Relaxed surfaces of B7N7Mo4SeS7Cl6NiCoMn (P3)

Miller indices refer to the conventional cell with roughly a = 6.5 Å, c = 30.5 Å. A slab's termination, or an adsorbate's site, needn't be the most stable one. Unless it was free, the lattice is the bulk crystal's, which may come from another functional.

A (0001) slab (14 B, 12 Cl, 2 Co, 2 Mn, 8 Mo, 14 N, 2 Ni, 14 S and 2 Se atoms), relaxed in r2SCAN+rVV10 with the first 35 atoms held:
70
Lattice="6.5098 0 0 -3.2549 5.6376 0 0 0 41.886" pbc="T T F"
Mo 0.001 1.896 12.26
Mo 3.255 1.879 12.262
Mo -1.613 4.689 12.26
Mo 1.612 4.69 12.26
S 0 0 13.762
S 3.254 0.002 13.796
S 1.63 2.818 13.796
S 4.881 2.817 13.796
S -0.003 1.877 16.862
S 3.255 1.879 16.895
S -1.628 4.702 16.862
S 1.631 4.697 16.862
Mo 0 0 18.395
Mo -1.615 2.83 18.397
Mo 1.612 2.824 18.397
Mo 0.003 5.621 18.397
S -0.008 1.88 19.923
S -1.623 4.704 19.923
S 1.631 4.691 19.923
Se 3.255 1.879 20.089
Cl 4.348 0.088 23.272
Cl 1.157 1.828 23.272
Cl 4.259 3.721 23.272
Co 0 0 24.53
Ni 3.255 1.879 24.537
Mn 0 3.758 24.527
Cl 2.15 0.068 25.784
Cl 5.376 1.828 25.784
Cl 2.239 3.742 25.784
Cl 4.266 0.022 28.752
Cl 1.141 1.932 28.752
Cl 4.358 3.684 28.752
Mn 0 0 30.005
Ni 3.255 1.879 30.004
Co 0 3.758 30.007
N 1.395 0.269 7.294
B 2.791 0.537 7.299
N 5.579 1.074 7.294
B 0.465 1.343 7.288
N 3.255 1.879 7.318
B 4.65 2.149 7.299
N 0.929 2.684 7.272
B 2.324 2.952 7.299
N -1.395 3.491 7.272
B 0 3.758 7.27
N 2.79 4.295 7.294
B -2.324 4.563 7.288
N 0.466 5.1 7.272
B 1.859 5.369 7.288
Se 0 0 10.575
S 3.253 0.002 10.732
S 1.63 2.819 10.732
S 4.882 2.816 10.732
Cl 2.243 0.026 31.262
Cl 5.366 1.93 31.262
Cl 2.155 3.682 31.262
B 1.396 0.268 34.582
N 2.79 0.537 34.616
B 5.579 1.074 34.582
N 0.465 1.342 34.57
B 3.255 1.879 34.621
N 4.65 2.148 34.616
B 0.931 2.685 34.579
N 2.325 2.953 34.616
B -1.395 3.489 34.579
N 0 3.758 34.557
B 2.79 4.295 34.582
N -2.325 4.564 34.57
B 0.465 5.101 34.579
N 1.86 5.369 34.57

A (0001) slab (14 B, 12 Cl, 2 Co, 2 Mn, 8 Mo, 14 N, 2 Ni, 14 S and 2 Se atoms), relaxed in r2SCAN+rVV10 with the first 30 atoms held:
70
Lattice="6.5098 0 0 -3.2549 5.6376 0 0 0 41.8726" pbc="T T F"
S -0.003 1.877 13.577
S 3.255 1.879 13.611
S -1.628 4.702 13.577
S 1.631 4.697 13.577
Mo 0 0 15.111
Mo -1.615 2.83 15.113
Mo 1.612 2.824 15.113
Mo 0.003 5.621 15.113
S -0.008 1.88 16.639
S -1.623 4.704 16.639
S 1.631 4.691 16.639
Se 3.255 1.879 16.805
Cl 4.348 0.088 19.987
Cl 1.157 1.828 19.987
Cl 4.259 3.721 19.987
Co 0 0 21.245
Mn 0 3.758 21.243
Ni 3.255 1.879 21.253
Cl 2.15 0.068 22.499
Cl 5.376 1.828 22.499
Cl 2.239 3.742 22.499
Cl 4.266 0.022 25.468
Cl 1.141 1.932 25.468
Cl 4.358 3.684 25.468
Mn 0 0 26.721
Ni 3.255 1.879 26.72
Co 0 3.758 26.723
Cl 2.243 0.026 27.979
Cl 5.366 1.929 27.979
Cl 2.156 3.682 27.979
Se 0 0 7.277
S 3.255 0 7.44
S -1.628 2.819 7.44
S 1.628 2.819 7.44
Mo 0 1.896 8.966
Mo 3.255 1.879 8.969
Mo -1.613 4.69 8.966
Mo 1.613 4.69 8.966
S 0 0 10.468
S 3.255 0.002 10.503
S 1.629 2.818 10.503
S 4.881 2.818 10.503
B 1.396 0.268 31.28
N 2.79 0.537 31.311
B 5.579 1.074 31.28
N 0.465 1.342 31.265
B 3.255 1.879 31.317
N 4.65 2.148 31.311
B 0.931 2.685 31.277
N 2.325 2.953 31.311
B -1.395 3.489 31.277
N 0 3.758 31.253
B 2.79 4.295 31.28
N -2.325 4.564 31.265
B 0.465 5.101 31.277
N 1.86 5.369 31.265
N 1.395 0.268 34.57
B 2.79 0.537 34.568
N 5.58 1.074 34.57
B 0.465 1.342 34.568
N 3.255 1.879 34.573
B 4.65 2.148 34.568
N 0.93 2.685 34.569
B 2.325 2.953 34.568
N -1.395 3.49 34.569
B 0 3.758 34.566
N 2.79 4.295 34.57
B -2.325 4.564 34.568
N 0.465 5.101 34.569
B 1.86 5.369 34.568
